Relaxed structures from a DFT study of an O vacancy holding one H in amorphous In-Ga oxide (In:Ga = 1:2)

They can include metastable forms and reference structures, such as a clean host or a free molecule. Learned potentials proposed many of the starting structures, and made any amorphous part.

A periodic cell (Ga48HIn24O107, charge -1), relaxed in r2SCAN:
180
Lattice="13.0972 0 0 0 13.0972 0 0 0 13.0972" pbc="T T T"
O 1.037 5.822 0.014
O 3.223 9.121 0.347
O 8.371 11.05 0.303
Ga 10.232 11.283 0.308
Ga 13.079 1.633 0.5
O 0.618 10.408 0.617
O 11.168 12.802 0.725
Ga 2.676 3.185 0.829
In 4.624 0.163 0.994
Ga 11.198 4.138 1.041
Ga 8.865 5.978 0.976
O 12.339 7.872 1.047
O 5.793 11.551 0.952
O 4 5.965 1.104
O 7.007 5.712 1.205
O 6.405 1.414 1.443
O 11.661 2.412 1.413
O 0.777 0.37 1.533
O 3.18 1.562 1.536
O 9.499 4.413 1.538
Ga 0.177 6.428 1.558
O 9.424 7.577 1.776
In 10.031 1.163 1.931
O 7.406 9.115 1.927
Ga 7.18 10.933 1.987
O 1.741 7.219 2.118
In 1.952 9.325 2.103
In 12.749 11.819 2.119
O 12.425 4.954 2.236
O 2.392 4.157 2.389
O 10.952 10.755 2.448
In 11.156 8.643 2.583
O 3.425 12.201 2.556
Ga 3.047 5.935 2.693
Ga 2.195 0.473 2.802
Ga 6.881 5.404 2.995
O 8.417 11.939 2.973
Ga 6.852 2.003 3.113
Ga 8.312 8.189 3.24
O 3.662 9.364 3.285
O 8.703 1.917 3.365
O 6.253 3.709 3.428
O 0.63 10.272 3.395
O 11.232 0.154 3.48
O 6.046 11.094 3.677
O 12.018 7.216 3.833
Ga 4.22 11.046 3.79
O 8.277 6.365 3.877
Ga 2.005 3.37 4.036
Ga 12.669 4.555 3.996
Ga 10.103 11.709 3.962
O 0.744 12.86 4.033
O 0.168 2.744 4.09
O 5.698 6.218 4.08
O 9.664 9.132 4.142
O 2.708 1.616 4.196
In 4.137 7.579 4.337
O 6.296 0.875 4.461
H 7.079 8.618 4.461
Ga 7.228 12.312 4.499
Ga 12.462 1.11 4.582
O 1.216 5.109 4.62
Ga 1.177 11.243 4.871
Ga 9.091 1.458 5.161
O 10.794 2.187 5.231
O 9.008 12.735 5.242
O 3.324 3.773 5.326
In 5.321 4.44 5.261
O 3.023 11.335 5.26
O 11.561 4.927 5.395
Ga 11.298 6.773 5.416
O 11.023 11.184 5.613
Ga 8.062 6.289 5.749
Ga 3.539 1.821 5.811
O 4.892 8.934 5.822
O 7.254 4.662 6.025
Ga 6.721 8.957 6.005
O 2.234 7.849 6.141
O 9.677 7.031 6.249
In 10.072 9.346 6.208
O 6.553 12.092 6.222
In 2.403 5.596 6.28
O 12.769 0.529 6.385
Ga 10.984 3.517 6.437
O 4.433 6.042 6.402
O 0.644 10.472 6.447
O 7.881 1.885 6.516
O 4.251 0.299 6.634
Ga 6.163 0.824 6.607
O 12.055 8.033 6.615
Ga 0.661 8.672 6.627
O 8.093 9.994 6.618
O 5.211 2.593 6.655
Ga 11.303 12.494 6.907
O 7.089 7.384 6.953
Ga 3.671 8.656 7.148
Ga 3.311 11.89 7.052
O 2.301 2.151 7.228
O 9.551 4.207 7.333
Ga 7.766 3.555 7.444
O 10.366 0.821 7.693
Ga 0.995 0.95 7.676
Ga 7.339 11.417 7.744
O 12.105 3.112 7.836
O 3.571 10.303 8
O 1.786 12.423 7.97
O 1.508 5.081 8.094
In 5.617 6.262 8.208
O 10.122 9.268 8.291
O 6.58 0.114 8.448
In 3.969 2.752 8.425
O 11.665 5.826 8.401
O 0.796 8.709 8.545
O 6.367 10.022 8.534
O 11.846 11.777 8.52
O 3.77 7.528 8.568
Ga 12.934 4.544 8.667
O 7.386 5.081 8.702
Ga 9.785 5.449 8.671
In 0.564 10.864 8.816
Ga 11.526 1.633 8.932
O 4.319 4.747 8.921
In 8.616 0.813 9.05
In 11.668 7.899 9.01
O 8.72 11.783 8.993
O 7.747 2.661 9.096
In 8.153 8.562 9.059
O 0.216 1.34 9.317
Ga 4.886 10.568 9.507
O 9.648 7.053 9.579
O 4.121 12.342 9.595
Ga 2.664 4.995 9.66
O 6.549 7.418 9.706
In 10.44 10.792 9.809
O 4.993 1.933 9.934
In 2.329 8.187 9.921
Ga 5.714 0.206 10.232
O 10.286 1.522 10.249
O 2.55 3.208 10.178
Ga 7.758 4.085 10.265
O 12.082 9.613 10.312
O 0.019 4.027 10.44
O 9.58 4.579 10.359
O 1.554 11.11 10.647
O 1.863 6.245 10.675
O 4.173 9.251 10.696
O 8.734 9.625 10.822
Ga 0.882 2.281 10.945
Ga 2.794 12.457 10.875
O 7.505 0.488 10.981
O 11.985 6.922 11.037
O 5.926 11.365 10.991
Ga 5.527 7.909 11.077
O 2.342 1.045 11.344
In 7.956 11.528 11.339
Ga 3.875 2.197 11.403
Ga 10.271 6.031 11.352
O 10.139 12.063 11.533
Ga 0.016 5.459 11.646
O 4.537 6.485 11.644
O 1.375 8.586 11.754
Ga 10.645 0.777 11.933
O 12.464 1.309 11.899
O 6.905 3.805 11.879
O 5.12 0.908 12.167
In 12.367 8.789 12.257
O 8.939 6.744 12.389
O 6.396 8.77 12.427
Ga 1.937 10.306 12.404
O 11.45 5 12.549
O 3.295 11.656 12.51
In 7.187 1.783 12.632
O 4.006 3.542 12.69
In 4.941 10.268 12.706
In 2.77 7.033 12.832
O 1.137 2.929 12.914
In 5.465 5.087 12.945
In 8.486 8.796 13.004
O 10.576 9.536 13.036
O 9.254 1.45 13.074

A periodic cell (Ga48HIn24O107, charge -1), relaxed in HSE06:
180
Lattice="13.0972 0 0 0 13.0972 0 0 0 13.0972" pbc="T T T"
O 0.991 5.831 0.002
O 8.351 11.09 0.247
Ga 10.2 11.328 0.167
O 3.216 9.079 0.301
Ga 13.075 1.617 0.513
O 0.602 10.358 0.575
Ga 2.674 3.181 0.838
O 11.167 12.728 0.783
In 4.652 0.191 1.017
Ga 8.842 5.989 0.987
O 12.261 7.838 1.046
O 5.775 11.549 0.961
Ga 11.166 4.126 1.088
O 3.943 5.945 1.061
O 6.987 5.689 1.201
O 6.427 1.419 1.437
O 11.644 2.396 1.406
O 3.168 1.555 1.529
O 0.76 0.351 1.554
O 9.476 4.436 1.573
Ga 0.148 6.432 1.558
O 9.405 7.569 1.797
In 10.052 1.112 1.937
O 7.438 9.149 1.91
Ga 7.195 10.963 1.978
O 1.703 7.221 2.114
In 2.011 9.298 2.068
In 12.768 11.758 2.075
O 12.412 4.952 2.255
O 2.394 4.158 2.396
In 11.131 8.621 2.617
O 11.066 10.707 2.642
O 3.465 12.24 2.566
Ga 3.026 5.95 2.667
Ga 2.197 0.473 2.813
Ga 6.867 5.378 2.991
O 8.459 11.935 2.961
Ga 6.885 1.998 3.109
Ga 8.289 8.187 3.241
O 3.728 9.372 3.229
O 8.732 1.905 3.348
O 0.762 10.318 3.335
O 6.274 3.686 3.442
O 11.244 0.181 3.515
O 6.08 11.113 3.667
Ga 4.253 11.053 3.76
O 8.213 6.374 3.884
O 12.024 7.219 3.855
Ga 2.018 3.379 4.046
Ga 12.686 4.565 4.015
O 5.614 6.16 4.009
Ga 10.157 11.729 3.991
O 0.179 2.755 4.109
O 0.78 12.883 4.072
O 2.73 1.635 4.192
O 9.637 9.06 4.18
In 4.13 7.589 4.308
H 7.015 8.625 4.421
O 6.338 0.872 4.452
Ga 7.268 12.315 4.492
Ga 12.488 1.113 4.595
O 1.232 5.108 4.64
Ga 1.232 11.248 4.846
Ga 9.107 1.466 5.151
O 3.07 11.319 5.241
O 9.027 12.747 5.228
O 10.794 2.207 5.261
O 3.332 3.775 5.34
In 5.32 4.442 5.258
O 11.582 4.943 5.414
Ga 11.3 6.786 5.433
O 10.994 11.178 5.674
Ga 3.552 1.827 5.813
Ga 8.07 6.274 5.756
O 4.884 8.911 5.807
O 7.252 4.654 6.014
Ga 6.712 8.929 5.985
O 2.213 7.843 6.166
In 10.043 9.342 6.22
O 6.592 12.106 6.218
In 2.415 5.604 6.29
O 9.677 7.011 6.26
O 12.766 0.554 6.41
Ga 10.975 3.546 6.446
O 4.436 6.028 6.407
O 0.669 10.469 6.406
O 7.896 1.892 6.506
O 4.277 0.297 6.599
Ga 6.185 0.828 6.589
O 12.045 8.039 6.639
Ga 0.647 8.678 6.637
O 8.064 9.969 6.626
O 5.22 2.588 6.66
O 7.068 7.362 6.922
Ga 11.326 12.49 6.932
Ga 3.341 11.893 7.02
Ga 3.662 8.662 7.131
O 2.336 2.143 7.247
O 9.54 4.235 7.341
Ga 7.76 3.558 7.438
O 10.379 0.794 7.723
Ga 1.013 0.961 7.68
Ga 7.338 11.415 7.743
O 12.083 3.148 7.857
O 1.807 12.431 7.921
O 3.594 10.315 7.976
O 1.504 5.096 8.104
In 5.604 6.267 8.206
O 10.097 9.265 8.296
O 6.585 0.115 8.447
In 3.996 2.761 8.427
O 11.664 5.846 8.44
O 11.879 11.747 8.53
O 3.777 7.547 8.553
O 0.798 8.752 8.552
O 6.381 10.047 8.571
Ga 12.936 4.565 8.683
O 7.325 5.054 8.702
Ga 9.793 5.455 8.685
In 0.615 10.887 8.771
Ga 11.531 1.657 8.921
O 4.304 4.747 8.909
In 8.617 0.814 9.045
In 11.635 7.906 9.04
O 8.724 11.789 8.993
O 7.759 2.656 9.082
In 8.149 8.582 9.082
O 0.218 1.361 9.311
Ga 4.876 10.573 9.509
O 9.626 7.057 9.582
O 4.111 12.343 9.601
Ga 2.66 4.982 9.666
O 6.545 7.441 9.683
In 10.449 10.795 9.792
O 4.982 1.927 9.941
In 2.332 8.186 9.898
Ga 5.708 0.206 10.222
O 10.28 1.577 10.229
O 2.551 3.202 10.188
Ga 7.729 4.072 10.254
O 9.539 4.601 10.364
O 12.015 9.563 10.351
O 0.034 4.042 10.453
O 1.54 11.12 10.621
O 1.951 6.267 10.691
O 4.172 9.247 10.681
O 8.747 9.648 10.825
Ga 2.791 12.448 10.887
O 7.502 0.487 10.975
Ga 0.895 2.281 10.953
O 5.904 11.38 10.995
O 11.944 6.894 11.072
Ga 5.537 7.92 11.072
O 2.343 1.038 11.346
In 7.927 11.523 11.288
Ga 3.874 2.186 11.413
Ga 10.226 6.04 11.365
O 10.154 12.113 11.485
Ga 13.016 5.417 11.699
O 4.593 6.483 11.654
O 1.349 8.577 11.715
Ga 10.631 0.838 11.891
O 12.453 1.305 11.91
O 6.901 3.78 11.877
O 5.12 0.906 12.179
In 12.35 8.783 12.287
O 8.921 6.773 12.412
O 6.404 8.807 12.405
Ga 1.921 10.272 12.365
O 3.271 11.612 12.496
In 7.197 1.771 12.627
O 11.38 4.957 12.57
O 4.004 3.529 12.698
In 4.931 10.272 12.71
In 2.753 6.993 12.761
O 1.134 2.908 12.926
In 5.453 5.075 12.947
In 8.48 8.823 13.022
O 9.267 1.423 13.079
O 10.562 9.567 13.082

A periodic cell (Ga48HIn24O107, charge +1), relaxed in r2SCAN:
180
Lattice="13.0972 0 0 0 13.0972 0 0 0 13.0972" pbc="T T T"
O 1.049 5.906 0.095
O 10.545 9.486 0.088
Ga 10.222 11.285 0.14
O 8.364 11.107 0.176
O 3.205 9.092 0.281
Ga 13.029 1.631 0.52
O 0.545 10.314 0.501
Ga 2.637 3.191 0.765
O 5.766 11.639 0.801
O 11.156 12.702 0.758
O 3.995 6.041 0.864
In 4.584 0.241 0.965
Ga 8.72 5.923 1.047
O 12.343 7.84 1.14
Ga 11.178 4.123 1.166
O 6.851 5.666 1.18
H 6.521 8.94 1.347
O 6.375 1.463 1.44
O 0.722 0.331 1.519
O 3.083 1.565 1.459
O 11.602 2.368 1.451
O 9.48 4.436 1.635
Ga 0.24 6.456 1.728
O 7.329 9.316 1.741
Ga 7.232 11.226 1.795
In 9.98 1.072 1.946
O 9.119 7.563 1.851
In 12.746 11.716 2.032
In 2.066 9.246 2.081
O 12.506 4.902 2.272
O 2.551 4.15 2.36
O 1.844 7.148 2.417
Ga 3.215 5.892 2.489
In 10.941 8.584 2.544
O 3.419 12.256 2.477
O 11.028 10.678 2.661
Ga 2.144 0.483 2.769
O 8.479 12.097 2.842
Ga 6.399 5.429 2.923
Ga 6.831 2.054 3.113
O 3.833 9.435 3.176
Ga 7.996 8.156 3.3
O 0.802 10.316 3.281
O 8.678 1.973 3.356
O 11.241 0.17 3.496
O 6.08 3.716 3.492
O 6.089 11.187 3.529
O 4.733 6.13 3.561
O 11.899 7.174 3.744
Ga 4.245 11.174 3.705
In 5.381 8.27 3.885
Ga 2.083 3.377 4.004
Ga 12.761 4.525 4.036
O 7.709 6.303 3.951
Ga 10.164 11.74 3.983
O 2.803 1.625 4.114
O 0.25 2.73 4.115
O 9.389 9.061 4.114
O 0.784 12.888 4.059
O 6.294 0.9 4.444
Ga 7.258 12.348 4.441
O 1.331 5.145 4.54
Ga 12.486 1.106 4.571
Ga 1.227 11.244 4.81
Ga 9.102 1.493 5.133
O 10.81 2.205 5.226
O 3.072 11.329 5.186
O 9.009 12.755 5.188
O 3.287 3.736 5.394
In 5.284 4.309 5.372
O 11.679 4.918 5.448
Ga 11.279 6.727 5.362
O 10.968 11.136 5.646
Ga 3.497 1.749 5.793
Ga 7.99 6.285 5.806
O 4.967 9.004 5.844
O 7.189 4.672 6.114
O 9.63 6.986 6.134
O 2.136 7.784 6.079
In 10.018 9.276 6.163
O 6.575 12.101 6.159
In 2.472 5.629 6.257
O 12.733 0.516 6.381
Ga 11.017 3.515 6.446
O 4.547 5.986 6.383
O 0.683 10.433 6.364
Ga 6.169 0.827 6.547
O 7.896 1.901 6.499
O 11.974 8.04 6.506
Ga 0.581 8.631 6.544
O 4.263 0.257 6.601
O 8.112 10.045 6.595
O 5.192 2.536 6.658
Ga 6.548 9.136 6.718
Ga 11.296 12.462 6.897
O 7.11 7.408 7.049
Ga 3.58 8.584 6.959
Ga 3.315 11.855 6.988
O 2.276 2.103 7.202
O 9.574 4.211 7.338
Ga 7.794 3.554 7.468
O 10.362 0.777 7.707
Ga 0.961 0.931 7.658
Ga 7.406 11.511 7.698
O 12.11 3.113 7.87
O 3.471 10.23 7.915
O 1.792 12.416 7.884
O 1.553 5.074 8.081
In 5.619 6.218 8.245
O 10.127 9.165 8.29
O 6.267 10.093 8.346
O 6.608 0.108 8.401
In 3.921 2.716 8.396
O 11.719 5.818 8.412
O 3.753 7.513 8.44
O 0.7 8.671 8.486
O 11.872 11.697 8.476
Ga 12.993 4.534 8.684
Ga 9.885 5.352 8.745
In 0.626 10.844 8.674
O 7.441 5.118 8.77
Ga 11.523 1.624 8.926
O 4.346 4.693 8.922
In 8.621 0.826 9.04
O 8.725 11.758 9.022
O 7.726 2.658 9.093
In 11.724 7.847 9.109
In 8.322 8.368 9.131
O 0.202 1.295 9.317
Ga 4.784 10.547 9.398
O 4.077 12.323 9.533
O 6.537 7.543 9.649
Ga 2.692 4.966 9.65
O 9.741 6.946 9.685
In 2.311 8.159 9.786
In 10.486 10.754 9.753
O 4.965 1.886 9.884
O 2.534 3.175 10.142
Ga 5.692 0.178 10.169
O 10.269 1.542 10.235
Ga 7.794 4.062 10.281
O 9.63 4.489 10.414
O 12.002 9.52 10.418
O 0.037 4.022 10.469
O 1.509 11.094 10.548
O 4.158 9.237 10.626
O 1.92 6.234 10.662
O 8.737 9.578 10.828
O 5.924 11.308 10.844
Ga 2.722 12.455 10.797
O 7.478 0.474 10.938
Ga 0.85 2.261 10.941
O 12.009 6.838 11.144
Ga 5.531 7.942 11.059
In 7.95 11.526 11.216
O 2.306 1.031 11.338
Ga 3.853 2.163 11.353
Ga 10.308 5.925 11.453
O 4.586 6.447 11.45
O 10.177 12.053 11.458
O 1.385 8.569 11.634
Ga 0 5.363 11.785
Ga 10.629 0.795 11.901
O 12.437 1.294 11.91
O 6.924 3.765 11.872
O 5.108 0.896 12.13
In 12.39 8.734 12.345
Ga 1.883 10.279 12.312
O 8.938 6.67 12.443
O 3.221 11.634 12.424
O 6.346 8.757 12.486
In 7.175 1.74 12.614
O 3.968 3.526 12.621
O 11.448 4.886 12.626
In 2.757 7.032 12.602
In 4.886 10.34 12.576
In 5.439 5.047 12.77
O 1.063 2.962 12.912
In 8.533 8.758 12.856
O 9.233 1.368 13.068

A periodic cell (Ga48HIn24O107, charge +1), relaxed in HSE06:
180
Lattice="13.0972 0 0 0 13.0972 0 0 0 13.0972" pbc="T T T"
O 1.021 5.928 0.095
O 10.505 9.501 0.115
O 8.336 11.133 0.141
Ga 10.189 11.298 0.095
O 3.172 9.075 0.273
O 0.458 10.332 0.386
Ga 13.027 1.624 0.533
Ga 2.64 3.18 0.775
O 3.955 6.021 0.838
O 5.744 11.639 0.813
O 11.138 12.673 0.769
In 4.618 0.276 1
Ga 8.7 5.939 1.071
O 12.316 7.847 1.14
Ga 11.165 4.123 1.193
O 6.834 5.646 1.186
H 6.529 8.969 1.34
O 6.389 1.49 1.441
O 11.59 2.365 1.441
O 0.704 0.323 1.547
O 3.074 1.553 1.46
O 9.476 4.464 1.652
Ga 0.215 6.474 1.74
O 7.341 9.333 1.721
Ga 7.235 11.24 1.784
In 9.986 1.054 1.948
O 9.107 7.567 1.878
In 12.76 11.665 1.933
In 2.148 9.201 2.098
O 12.501 4.907 2.287
O 2.557 4.142 2.368
O 1.834 7.137 2.43
Ga 3.209 5.885 2.474
In 10.924 8.594 2.549
O 3.456 12.285 2.489
O 11.107 10.667 2.732
Ga 2.146 0.473 2.782
O 8.505 12.101 2.812
Ga 6.386 5.436 2.934
Ga 6.851 2.078 3.114
O 3.902 9.437 3.157
O 0.897 10.361 3.185
O 8.694 1.984 3.342
Ga 7.996 8.171 3.317
O 11.245 0.2 3.511
O 6.077 3.726 3.511
O 4.724 6.16 3.531
O 6.118 11.216 3.521
O 11.904 7.188 3.723
Ga 4.281 11.182 3.687
In 5.408 8.258 3.905
Ga 2.099 3.372 4.013
Ga 12.775 4.516 4.046
O 7.691 6.305 3.956
Ga 10.209 11.755 3.99
O 2.816 1.628 4.117
O 0.26 2.727 4.121
O 9.392 9.071 4.123
O 0.819 12.901 4.101
O 6.328 0.914 4.436
Ga 7.294 12.369 4.422
Ga 12.507 1.1 4.575
O 1.342 5.126 4.562
Ga 1.254 11.231 4.768
Ga 9.113 1.51 5.123
O 3.095 11.296 5.159
O 9.033 12.775 5.153
O 10.806 2.229 5.253
Ga 11.269 6.739 5.332
O 3.302 3.725 5.401
In 5.298 4.282 5.401
O 11.683 4.934 5.442
O 10.947 11.141 5.678
Ga 3.511 1.738 5.795
Ga 7.984 6.28 5.805
O 4.971 8.973 5.855
O 7.2 4.662 6.114
O 9.622 6.997 6.093
O 2.124 7.761 6.103
O 6.637 12.121 6.15
In 10.01 9.277 6.171
In 2.483 5.612 6.265
O 0.698 10.406 6.309
O 12.72 0.542 6.399
O 4.548 5.957 6.386
Ga 6.196 0.827 6.539
O 7.906 1.917 6.49
Ga 11.008 3.548 6.451
O 11.961 8.043 6.476
Ga 0.566 8.615 6.542
O 4.29 0.231 6.553
O 8.107 10.011 6.649
O 5.194 2.517 6.673
Ga 6.538 9.113 6.751
Ga 3.323 11.847 6.945
Ga 11.306 12.463 6.911
O 7.098 7.385 7.049
Ga 3.567 8.587 6.953
O 2.313 2.082 7.22
O 9.573 4.253 7.353
Ga 7.804 3.561 7.478
O 10.365 0.751 7.739
Ga 0.97 0.937 7.655
Ga 7.4 11.505 7.703
O 1.794 12.416 7.821
O 12.076 3.143 7.895
O 3.449 10.236 7.896
O 1.553 5.056 8.08
In 5.604 6.217 8.25
O 10.13 9.148 8.301
O 6.223 10.124 8.33
O 6.617 0.107 8.403
In 3.937 2.715 8.41
O 3.754 7.526 8.435
O 11.74 5.834 8.453
O 0.682 8.685 8.484
O 11.893 11.662 8.468
In 0.661 10.85 8.616
Ga 13.001 4.536 8.704
O 7.365 5.084 8.785
Ga 9.929 5.338 8.78
Ga 11.522 1.632 8.924
O 4.326 4.691 8.909
O 8.722 11.75 9.03
In 8.627 0.815 9.059
O 7.769 2.652 9.093
In 11.713 7.85 9.147
In 8.337 8.358 9.149
O 0.204 1.316 9.306
Ga 4.756 10.555 9.393
O 4.064 12.325 9.537
O 6.528 7.578 9.626
Ga 2.683 4.948 9.651
O 9.732 6.933 9.692
In 10.492 10.757 9.741
In 2.303 8.154 9.768
O 4.959 1.875 9.897
Ga 5.689 0.171 10.162
O 10.276 1.55 10.237
O 2.539 3.166 10.153
Ga 7.772 4.052 10.282
O 9.602 4.503 10.436
O 0.054 4.033 10.489
O 11.944 9.492 10.453
O 1.499 11.092 10.5
O 1.955 6.243 10.649
O 4.148 9.239 10.617
O 8.725 9.579 10.829
O 5.909 11.317 10.839
Ga 2.707 12.444 10.795
O 7.471 0.467 10.941
Ga 0.857 2.258 10.954
Ga 5.528 7.957 11.048
O 11.98 6.829 11.173
In 7.932 11.517 11.188
O 2.306 1.022 11.334
Ga 3.854 2.146 11.368
O 10.177 12.062 11.435
Ga 10.282 5.93 11.483
O 4.615 6.455 11.466
O 1.376 8.555 11.604
Ga 13.053 5.356 11.816
Ga 10.627 0.805 11.897
O 12.438 1.287 11.922
O 6.912 3.749 11.875
O 5.11 0.893 12.15
Ga 1.851 10.259 12.272
In 12.365 8.747 12.362
O 3.186 11.591 12.399
O 8.925 6.692 12.469
O 6.33 8.789 12.472
In 7.182 1.734 12.612
O 3.971 3.511 12.632
O 11.417 4.873 12.643
In 2.742 7.02 12.576
In 4.871 10.358 12.572
In 5.428 5.04 12.772
O 1.067 2.943 12.926
In 8.513 8.777 12.853
O 9.235 1.354 13.071

A periodic cell (Ga48HIn24O107, charge +1), relaxed in r2SCAN:
180
Lattice="13.0972 0 0 0 13.0972 0 0 0 13.0972" pbc="T T T"
O 3.242 9.082 0.272
O 8.313 10.723 0.421
Ga 13.049 1.643 0.455
O 0.615 10.325 0.52
Ga 10.169 11.122 0.461
Ga 2.677 3.151 0.726
O 3.989 5.976 0.798
O 5.818 11.558 0.834
O 11.073 12.675 0.793
In 4.581 0.149 0.939
Ga 8.74 5.898 1.004
Ga 11.25 4.179 1.114
O 6.883 5.652 1.188
O 12.413 7.877 1.199
O 3.107 1.524 1.42
O 6.298 1.533 1.422
O 11.643 2.417 1.387
O 0.694 0.338 1.469
Ga 0.323 6.411 1.504
O 9.566 4.482 1.659
O 9.183 7.6 1.778
In 10.009 1.219 1.927
In 1.953 9.287 2.035
Ga 7.042 10.888 2.033
In 12.674 11.787 2.116
O 12.587 4.942 2.19
O 2.505 4.113 2.307
O 1.826 7.172 2.292
Ga 3.118 5.859 2.391
O 3.305 12.215 2.436
O 6.842 9.083 2.56
O 10.876 10.608 2.555
Ga 2.102 0.5 2.716
In 11.121 8.445 2.723
Ga 6.269 5.541 2.885
O 8.354 11.807 3.009
Ga 6.777 2.109 3.087
O 3.681 9.467 3.191
O 8.628 1.99 3.314
Ga 8.23 8.125 3.268
O 0.624 10.255 3.325
O 11.196 0.187 3.435
O 4.596 6.23 3.434
O 6.14 3.837 3.537
O 5.882 11.313 3.615
In 5.216 8.252 3.732
Ga 4.078 11.205 3.754
Ga 1.917 3.423 3.978
Ga 12.667 4.976 4.04
O 11.771 6.82 3.984
O 7.037 6.884 4.032
Ga 10.065 11.822 3.965
O 0.656 12.869 3.974
O 2.634 1.636 4.1
O 0.116 2.89 4.123
O 9.624 8.673 4.32
O 6.252 0.968 4.426
O 1.36 5.279 4.431
Ga 12.446 1.214 4.535
Ga 7.181 12.392 4.458
H 9.082 5.651 4.627
Ga 1.074 11.262 4.827
Ga 9.036 1.574 5.118
O 10.774 2.205 5.178
O 2.914 11.34 5.21
O 8.96 12.853 5.183
O 3.216 3.744 5.327
In 5.233 4.301 5.394
O 10.961 11.264 5.588
O 11.856 4.909 5.701
Ga 11.154 6.63 5.732
O 5.064 9.008 5.694
Ga 3.406 1.766 5.753
Ga 8.141 6.215 5.788
O 2.139 7.868 6.035
In 2.447 5.683 6.185
O 6.543 12.149 6.175
O 12.735 0.561 6.345
O 7.018 4.8 6.324
O 4.503 6.063 6.254
In 10.132 9.442 6.255
O 8.155 10.138 6.431
O 0.553 10.496 6.401
O 4.195 0.252 6.532
O 7.812 1.975 6.457
Ga 11.069 3.431 6.465
O 11.952 8.151 6.486
Ga 6.111 0.86 6.551
O 5.107 2.529 6.618
Ga 0.596 8.695 6.565
Ga 6.621 9.177 6.636
O 9.666 6.769 6.835
O 7.175 7.463 6.944
Ga 3.666 8.586 6.855
Ga 11.26 12.585 6.898
Ga 3.249 11.868 7.01
O 2.248 2.096 7.214
O 9.615 4.089 7.339
Ga 7.831 3.57 7.482
Ga 0.928 0.931 7.676
O 10.352 0.909 7.712
Ga 7.447 11.561 7.668
O 3.58 10.225 7.837
O 12.159 3.093 7.907
O 1.576 5.1 8.017
O 1.745 12.401 7.955
In 5.727 6.205 8.082
O 10.136 9.255 8.327
O 6.356 10.094 8.289
O 6.608 0.144 8.398
In 3.914 2.698 8.388
O 11.758 5.904 8.404
O 3.82 7.535 8.35
Ga 9.797 5.553 8.534
O 0.722 8.706 8.483
O 11.784 11.779 8.479
Ga 12.996 4.585 8.619
O 4.411 4.705 8.788
O 7.647 5.222 8.79
In 0.497 10.871 8.789
Ga 11.506 1.678 9.01
O 8.753 11.813 8.968
In 8.609 0.849 9.082
O 7.701 2.693 9.117
In 11.748 7.909 9.131
In 8.341 8.381 9.072
O 0.192 1.279 9.35
Ga 4.861 10.522 9.355
Ga 2.764 5.009 9.545
O 6.55 7.551 9.54
O 4.129 12.286 9.501
In 2.384 8.206 9.708
O 9.798 7.042 9.752
In 10.433 10.817 9.83
O 4.981 1.863 9.864
O 2.593 3.226 10.113
Ga 5.721 0.156 10.166
O 10.252 1.464 10.304
Ga 7.954 4.106 10.278
O 9.77 4.532 10.278
O 0.082 4.042 10.404
O 12.084 9.654 10.36
O 2.011 6.286 10.562
O 4.215 9.214 10.587
O 1.556 11.104 10.57
O 8.705 9.612 10.778
Ga 2.788 12.446 10.777
Ga 0.894 2.277 10.895
O 5.958 11.272 10.854
O 7.484 0.436 10.98
Ga 5.605 7.916 10.993
O 12.08 6.92 11.133
O 2.345 1.032 11.271
Ga 3.888 2.151 11.331
Ga 10.359 5.946 11.347
O 4.659 6.428 11.406
In 7.927 11.499 11.424
O 1.434 8.59 11.598
O 10.039 11.975 11.624
Ga 0.035 5.395 11.668
O 12.409 1.243 11.896
O 7.018 3.797 11.856
Ga 10.605 0.688 11.977
O 5.12 0.856 12.116
In 12.458 8.795 12.318
Ga 1.953 10.289 12.306
O 8.954 6.59 12.399
O 6.423 8.699 12.439
O 3.309 11.63 12.412
In 2.846 7.056 12.513
In 7.151 1.764 12.608
O 4.031 3.489 12.608
O 11.505 4.949 12.575
In 4.944 10.253 12.598
In 5.483 5.03 12.727
In 8.591 8.663 12.718
O 1.108 2.936 12.838
O 1.136 5.888 13.04
O 10.597 9.424 13.026
O 9.199 1.377 13.094
